Relaxed structures from a DFT study of gaseous SnCl4(thf); name: tetrachloro(tetrahydrofuran)tin

They can include metastable forms and fragments. An ion may have rearranged or come apart. Learned potentials proposed many of the starting structures.

The neutral form of SnCl4(thf) (4 C, 4 Cl, 8 H, 1 O and 1 Sn atoms, singlet), relaxed in ωB97X-D3(BJ):
18
pbc="F F F"
Sn -2.335 -1.049 -0.346
Cl -1.215 -0.78 -2.349
Cl -3.261 0.811 0.637
Cl -4.279 -1.981 -1.199
Cl -1.693 -2.79 1.009
C 1.977 0.162 0.458
C 1.361 1.264 -0.405
C -0.078 1.292 0.086
O -0.371 -0.082 0.472
C 0.855 -0.865 0.517
H 2.205 0.541 1.467
H 2.898 -0.263 0.034
H 1.855 2.24 -0.29
H 1.391 0.982 -1.469
H -0.213 1.92 0.98
H -0.8 1.601 -0.68
H 0.834 -1.464 1.435
H 0.867 -1.537 -0.356

The cation of SnCl4(thf) (4 C, 4 Cl, 8 H, 1 O and 1 Sn atoms, charge +1, doublet), relaxed in ωB97X-D3(BJ):
18
pbc="F F F"
Sn -1.158 -2.41 1.712
Cl 1.083 -2.422 2.118
Cl -1.883 -0.266 2.094
Cl -1.39 -2.668 -0.551
Cl -2.301 -3.935 2.902
C 1.227 0.89 0.119
C 0.142 1.902 -0.278
C -0.799 1.056 -1.121
O -0.014 0.028 -1.704
C 1.267 -0.049 -1.076
H 0.945 0.332 1.025
H 2.204 1.356 0.3
H -0.375 2.336 0.588
H 0.55 2.725 -0.886
H -1.384 1.514 -1.937
H -1.532 0.474 -0.503
H 1.46 -1.125 -0.909
H 1.958 0.264 -1.893

The anion of SnCl4(thf) (4 C, 4 Cl, 8 H, 1 O and 1 Sn atoms, charge -1, doublet), relaxed in ωB97X-D3(BJ):
18
pbc="F F F"
Sn -2.863 -0.358 1.952
Cl -2.456 1.187 0.032
Cl -2.241 -2.404 0.901
Cl -0.884 0.098 3.198
Cl -4.304 -1.232 3.779
C 1.283 0.915 0.028
C 1.115 -0.619 -0.028
C 0.583 -0.856 -1.443
O 1.16 0.185 -2.233
C 1.054 1.36 -1.43
H 2.287 1.194 0.384
H 0.545 1.373 0.703
H 2.086 -1.124 0.1
H 0.43 -0.999 0.742
H -0.52 -0.781 -1.46
H 0.882 -1.82 -1.882
H 1.799 2.083 -1.799
H 0.045 1.797 -1.544

The neutral form of SnCl3(thf) (4 C, 3 Cl, 8 H, 1 O and 1 Sn atoms, doublet), relaxed in ωB97X-D3(BJ):
17
pbc="F F F"
Sn -2.659 0.723 -0.377
Cl -1.637 0.3 -2.514
Cl -3.394 -1.137 0.918
Cl -2.284 2.813 0.71
C 1.354 -1.065 0.363
C 1.593 0.22 -0.432
C 0.477 1.125 0.065
O -0.622 0.216 0.391
C -0.162 -1.171 0.362
H 1.824 -1.951 -0.09
H 1.733 -0.963 1.392
H 2.585 0.662 -0.262
H 1.472 0.034 -1.51
H 0.123 1.844 -0.684
H 0.733 1.662 0.99
H -0.592 -1.676 1.235
H -0.544 -1.636 -0.56

The cation of SnCl3(thf) (4 C, 3 Cl, 8 H, 1 O and 1 Sn atoms, charge +1, singlet), relaxed in ωB97X-D3(BJ):
17
pbc="F F F"
Sn -2.494 0.669 -0.284
Cl -2.405 0.453 -2.521
Cl -3.659 -0.912 0.802
Cl -2.635 2.774 0.48
C 1.413 -1.073 0.483
C 1.741 0.201 -0.304
C 0.574 1.121 0.01
O -0.559 0.179 0.241
C -0.081 -1.23 0.277
H 1.96 -1.952 0.114
H 1.642 -0.949 1.552
H 2.695 0.654 -0.002
H 1.788 -0.007 -1.384
H 0.287 1.793 -0.811
H 0.691 1.688 0.944
H -0.621 -1.724 1.094
H -0.337 -1.686 -0.691

The anion of SnCl3(thf) (4 C, 3 Cl, 8 H, 1 O and 1 Sn atoms, charge -1, singlet), relaxed in ωB97X-D3(BJ):
17
pbc="F F F"
Sn -3.061 0.844 -2.269
Cl -1.195 -0.28 -3.392
Cl -2.869 -0.43 -0.183
Cl -1.769 2.776 -1.488
C 0.797 -1.084 -0.114
C 0.982 0.441 -0.275
C 0.576 0.987 1.095
O 0.911 -0.049 2.022
C 0.496 -1.257 1.387
H -0.035 -1.451 -0.733
H 1.708 -1.631 -0.408
H 2.035 0.688 -0.487
H 0.364 0.857 -1.082
H -0.51 1.187 1.124
H 1.116 1.898 1.397
H 1.042 -2.089 1.861
H -0.588 -1.405 1.545
